Relaxed structures from a DFT study of the reaction NH2* → NH* + H* on Ir(111) precovered with 7.8 NH per nm²

They can include metastable forms and reference structures, such as a clean host or a free molecule. Learned potentials proposed many of the starting structures, and made any amorphous part.

A slab (H8Ir96N8), relaxed in rev-vdW-DF2 with the first 64 atoms held:
112
Lattice="10.9144 0 0 -5.4572 9.4522 0 0 0 27.5" pbc="T T F"
Ir 1.364 0.788 6
Ir 4.093 0.788 6
Ir 6.822 0.788 6
Ir 9.55 0.788 6
Ir 0 3.151 6
Ir 2.729 3.151 6
Ir 5.457 3.151 6
Ir 8.186 3.151 6
Ir -1.364 5.514 6
Ir 1.364 5.514 6
Ir 4.093 5.514 6
Ir 6.822 5.514 6
Ir -2.729 7.877 6
Ir 0 7.877 6
Ir 2.729 7.877 6
Ir 5.457 7.877 6
Ir 0 0 8.228
Ir 2.729 0 8.228
Ir 5.457 0 8.228
Ir 8.186 0 8.228
Ir -1.364 2.363 8.228
Ir 1.364 2.363 8.228
Ir 4.093 2.363 8.228
Ir 6.822 2.363 8.228
Ir -2.729 4.726 8.228
Ir 0 4.726 8.228
Ir 2.729 4.726 8.228
Ir 5.457 4.726 8.228
Ir -4.093 7.089 8.228
Ir -1.364 7.089 8.228
Ir 1.364 7.089 8.228
Ir 4.093 7.089 8.228
Ir 0 1.575 10.456
Ir 2.729 1.575 10.456
Ir 5.457 1.575 10.456
Ir 8.186 1.575 10.456
Ir -1.364 3.938 10.456
Ir 1.364 3.938 10.456
Ir 4.093 3.938 10.456
Ir 6.822 3.938 10.456
Ir -2.729 6.301 10.456
Ir 0 6.301 10.456
Ir 2.729 6.301 10.456
Ir 5.457 6.301 10.456
Ir -4.093 8.665 10.456
Ir -1.364 8.665 10.456
Ir 1.364 8.665 10.456
Ir 4.093 8.665 10.456
Ir 1.364 0.788 12.684
Ir 4.093 0.788 12.684
Ir 6.822 0.788 12.684
Ir 9.55 0.788 12.684
Ir 0 3.151 12.684
Ir 2.729 3.151 12.684
Ir 5.457 3.151 12.684
Ir 8.186 3.151 12.684
Ir -1.364 5.514 12.684
Ir 1.364 5.514 12.684
Ir 4.093 5.514 12.684
Ir 6.822 5.514 12.684
Ir -2.729 7.877 12.684
Ir 0 7.877 12.684
Ir 2.729 7.877 12.684
Ir 5.457 7.877 12.684
Ir 0.017 0.003 14.919
Ir 2.743 0.002 14.926
Ir 5.449 0.003 14.923
Ir 4.094 2.344 14.892
Ir 1.37 2.352 14.919
Ir 6.824 2.352 14.914
Ir 9.551 2.35 14.887
Ir -2.719 4.742 14.902
Ir -0.002 4.737 14.903
Ir 2.741 4.722 14.873
Ir 5.451 4.718 14.872
Ir -4.092 7.107 14.914
Ir -1.359 7.074 14.915
Ir 1.368 7.105 14.912
Ir 4.094 7.073 14.891
Ir 2.721 9.45 14.924
Ir -1.357 3.928 17.096
Ir 4.104 3.94 17.098
Ir 1.396 3.967 17.058
Ir 6.807 3.963 17.063
Ir 4.103 8.558 17.067
Ir -0.03 1.587 17.199
Ir 2.768 1.615 17.221
Ir 5.442 1.613 17.222
Ir 8.24 1.591 17.195
Ir 2.801 6.291 17.179
Ir 5.405 6.282 17.169
Ir -4.166 8.664 17.239
Ir -1.353 8.658 17.199
Ir 1.457 8.668 17.247
Ir -2.715 6.218 17.255
Ir -0.002 6.215 17.256
N 1.346 0.835 18.441
N 6.867 0.839 18.441
N 1.468 5.431 18.436
N 6.734 5.431 18.435
N 0.045 7.85 18.414
N -2.752 7.854 18.414
N -1.353 2.458 18.467
N 4.103 2.477 18.484
H -2.747 7.859 19.441
H 0.034 7.851 19.44
H 1.322 0.847 19.467
H 6.886 0.855 19.467
H -1.353 2.428 19.493
H 4.101 2.477 19.51
H 1.464 5.414 19.46
H 6.74 5.419 19.459
